Relaxed surfaces of LuCo2P2 (I4/mmm)

Miller indices refer to the conventional cell with roughly a = 3.8 Å, c = 9.2 Å. A slab's termination, or an adsorbate's site, needn't be the most stable one. Unless it was free, the lattice is the bulk crystal's, which may come from another functional.

A (103) slab (40 Co, 20 Lu and 40 P atoms), relaxed in r2SCAN:
100
Lattice="3.7934 0 0 0 29.2399 0 0 0 25.9588" pbc="T T F"
Co 1.897 1.259 7.877
P 0 6.35 7.86
Co 0 8.574 7.884
P 1.897 13.659 7.866
Co 1.897 15.879 7.877
P 0 20.97 7.86
Co 0 23.194 7.884
P 1.897 28.279 7.866
Lu 1.897 4.353 8.283
Lu 0 11.67 8.282
Lu 1.897 18.973 8.283
Lu 0 26.29 8.282
P 0 2.169 8.376
P 1.897 9.48 8.389
P 0 16.789 8.376
P 1.897 24.1 8.389
Co 1.897 7.197 8.764
Co 0 14.513 8.761
Co 1.897 21.817 8.764
Co 0 29.133 8.761
Co 0 5.818 10.035
Co 1.897 13.126 10.039
Co 0 20.438 10.035
Co 1.897 27.746 10.039
P 0 3.614 10.295
P 1.897 10.919 10.294
P 0 18.234 10.295
P 1.897 25.539 10.294
Lu 1.897 1.397 10.617
Lu 0 8.711 10.618
Lu 1.897 16.017 10.617
Lu 0 23.331 10.618
P 1.897 6.512 10.879
P 0 13.819 10.881
P 1.897 21.132 10.879
P 0 28.439 10.881
Co 1.897 4.305 11.175
Co 0 11.607 11.17
Co 1.897 18.925 11.175
Co 0 26.227 11.17
Co 0 2.847 12.373
Co 1.897 10.157 12.383
Co 0 17.467 12.373
Co 1.897 24.777 12.383
P 0 0.65 12.692
P 1.897 7.964 12.694
P 0 15.27 12.692
P 1.897 22.584 12.694
Lu 0 5.761 12.979
Lu 1.897 13.071 12.979
Lu 0 20.381 12.979
Lu 1.897 27.691 12.979
P 1.897 3.559 13.264
P 0 10.873 13.267
P 1.897 18.179 13.264
P 0 25.493 13.267
Co 1.897 1.366 13.576
Co 0 8.676 13.585
Co 1.897 15.986 13.576
Co 0 23.296 13.585
Co 1.897 7.218 14.784
Co 0 14.536 14.789
Co 1.897 21.838 14.784
Co 0 29.156 14.789
P 1.897 5.011 15.08
P 0 12.324 15.078
P 1.897 19.631 15.08
P 0 26.944 15.078
Lu 0 2.812 15.341
Lu 1.897 10.126 15.342
Lu 0 17.432 15.341
Lu 1.897 24.746 15.342
P 1.897 0.604 15.665
P 0 7.909 15.663
P 1.897 15.223 15.665
P 0 22.528 15.663
Co 0 5.705 15.924
Co 1.897 13.017 15.919
Co 0 20.325 15.924
Co 1.897 27.637 15.919
Co 1.897 4.326 17.195
Co 0 11.63 17.197
Co 1.897 18.946 17.195
Co 0 26.249 17.197
P 1.897 2.043 17.57
P 0 9.354 17.583
P 1.897 16.663 17.57
P 0 23.974 17.583
Lu 1.897 7.17 17.676
Lu 0 14.473 17.676
Lu 1.897 21.79 17.676
Lu 0 29.093 17.676
Co 0 2.949 18.075
P 0 5.172 18.099
Co 1.897 10.264 18.082
P 1.897 12.483 18.092
Co 0 17.569 18.075
P 0 19.792 18.099
Co 1.897 24.884 18.082
P 1.897 27.103 18.092

A (001) slab (16 Co, 8 Lu and 16 P atoms), relaxed in r2SCAN:
40
Lattice="3.7934 0 0 0 7.5868 0 0 0 33.5956" pbc="T T F"
Lu 1.897 1.897 7.896
P 0 0.038 8.683
P 0 3.755 8.683
Co 1.897 3.797 9.901
Co 0 5.69 9.875
Co 1.897 7.584 9.901
Co 0 1.897 10
P 1.897 5.69 10.994
P 1.897 1.897 11.057
Lu 0 3.799 12.207
Lu 0 7.581 12.207
P 1.897 1.897 13.379
P 1.897 5.69 13.351
Co 0 1.897 14.501
Co 1.897 3.799 14.504
Co 0 5.69 14.498
Co 1.897 7.581 14.504
P 0 3.796 15.641
P 0 7.584 15.641
Lu 1.897 1.897 16.796
Lu 1.897 5.69 16.8
P 0 0.003 17.955
P 0 3.791 17.955
Co 1.897 0.006 19.092
Co 0 1.897 19.098
Co 1.897 3.788 19.092
Co 0 5.69 19.094
P 1.897 1.897 20.244
P 1.897 5.69 20.216
Lu 0 0.006 21.388
Lu 0 3.788 21.388
P 1.897 5.69 22.539
P 1.897 1.897 22.602
Co 0 5.69 23.595
Co 1.897 0.003 23.695
Co 0 1.897 23.721
Co 1.897 3.79 23.695
P 0 3.832 24.913
P 0 7.548 24.913
Lu 1.897 5.69 25.7

A (102) slab (32 Co, 16 Lu and 32 P atoms), relaxed in r2SCAN:
80
Lattice="3.7934 0 0 0 23.8153 0 0 0 26.9255" pbc="T T F"
P 0 9.261 7.684
P 0 21.169 7.684
Lu 1.897 7.227 8.446
Co 1.897 9.906 8.447
Lu 1.897 19.135 8.446
Co 1.897 21.813 8.447
Co 1.897 4.104 8.606
Co 1.897 16.012 8.606
P 0 5.077 8.934
P 0 16.985 8.934
P 1.897 1.936 9.039
P 1.897 13.843 9.039
Co 0 2.905 9.733
Lu 0 11.876 9.718
Co 0 14.812 9.733
Lu 0 23.784 9.718
Co 0 8.94 9.912
Co 0 20.848 9.912
P 0 6.834 10.552
P 1.897 9.805 10.574
P 0 18.742 10.552
P 1.897 21.712 10.574
Co 1.897 1.77 11.265
Lu 1.897 4.735 11.278
Co 1.897 7.704 11.288
Co 1.897 13.677 11.265
Lu 1.897 16.643 11.278
Co 1.897 19.612 11.288
P 0 2.636 11.949
P 0 14.544 11.949
P 1.897 11.606 12.006
P 1.897 23.513 12.006
Co 0 0.548 12.727
Co 0 6.513 12.732
Co 0 12.455 12.727
Co 0 18.42 12.732
Lu 0 9.487 12.775
Lu 0 21.395 12.775
P 0 4.421 13.451
P 1.897 7.388 13.475
P 0 16.329 13.451
P 1.897 19.296 13.475
Lu 1.897 2.328 14.152
Co 1.897 5.302 14.184
Co 1.897 11.268 14.207
Lu 1.897 14.236 14.152
Co 1.897 17.21 14.184
Co 1.897 23.176 14.207
P 0 0.213 14.932
P 0 12.121 14.932
P 1.897 9.181 14.979
P 1.897 21.088 14.979
Co 0 4.123 15.646
Lu 0 7.071 15.648
Co 0 16.031 15.646
Lu 0 18.979 15.648
Co 0 10.037 15.667
Co 0 21.944 15.667
P 0 2.017 16.349
P 0 13.924 16.349
P 1.897 4.992 16.376
P 1.897 16.9 16.376
Co 1.897 2.883 17.011
Co 1.897 14.791 17.011
Co 1.897 8.924 17.185
Lu 1.897 11.86 17.222
Co 1.897 20.832 17.185
Lu 1.897 23.768 17.222
P 0 9.884 17.893
P 0 21.791 17.893
P 1.897 6.735 17.992
P 1.897 18.642 17.992
Co 0 7.712 18.299
Co 0 19.619 18.299
Co 0 1.918 18.473
Lu 0 4.591 18.486
Co 0 13.826 18.473
Lu 0 16.498 18.486
P 1.897 2.539 19.242
P 1.897 14.447 19.242

A (101) slab (24 Co, 12 Lu and 24 P atoms), relaxed in r2SCAN:
60
Lattice="3.7934 0 0 0 19.8618 0 0 0 24.8755" pbc="T T F"
P 1.897 0.643 7.584
P 0 5.597 7.587
P 1.897 10.574 7.584
P 0 15.528 7.587
Co 0 1.278 8.227
Co 1.897 6.243 8.221
Co 0 11.209 8.227
Co 1.897 16.174 8.221
Lu 1.897 3.513 8.804
Lu 0 8.475 8.798
Lu 1.897 13.444 8.804
Lu 0 18.406 8.798
Co 1.897 0.709 9.857
Co 0 5.677 9.858
Co 1.897 10.64 9.857
Co 0 15.608 9.858
P 0 1.736 10.281
P 1.897 6.698 10.277
P 0 11.667 10.281
P 1.897 16.629 10.277
P 0 3.874 11.106
P 1.897 8.841 11.103
P 0 13.805 11.106
P 1.897 18.772 11.103
Co 1.897 4.906 11.567
Co 0 9.868 11.56
Co 1.897 14.836 11.567
Co 0 19.799 11.56
Lu 1.897 2.067 12.438
Lu 0 7.033 12.438
Lu 1.897 11.998 12.438
Lu 0 16.964 12.438
Co 0 4.198 13.316
Co 1.897 9.16 13.309
Co 0 14.129 13.316
Co 1.897 19.091 13.309
P 0 0.261 13.77
P 1.897 5.225 13.773
P 0 10.192 13.77
P 1.897 15.156 13.773
P 0 2.398 14.595
P 1.897 7.367 14.599
P 0 12.329 14.595
P 1.897 17.298 14.599
Co 1.897 3.426 15.019
Co 0 8.389 15.017
Co 1.897 13.356 15.019
Co 0 18.32 15.017
Lu 1.897 0.621 16.072
Lu 0 5.591 16.077
Lu 1.897 10.552 16.072
Lu 0 15.521 16.077
Co 0 2.857 16.649
Co 0 12.788 16.649
Co 1.897 7.822 16.654
Co 1.897 17.753 16.654
P 1.897 3.491 17.291
P 0 8.469 17.288
P 1.897 13.422 17.291
P 0 18.4 17.288
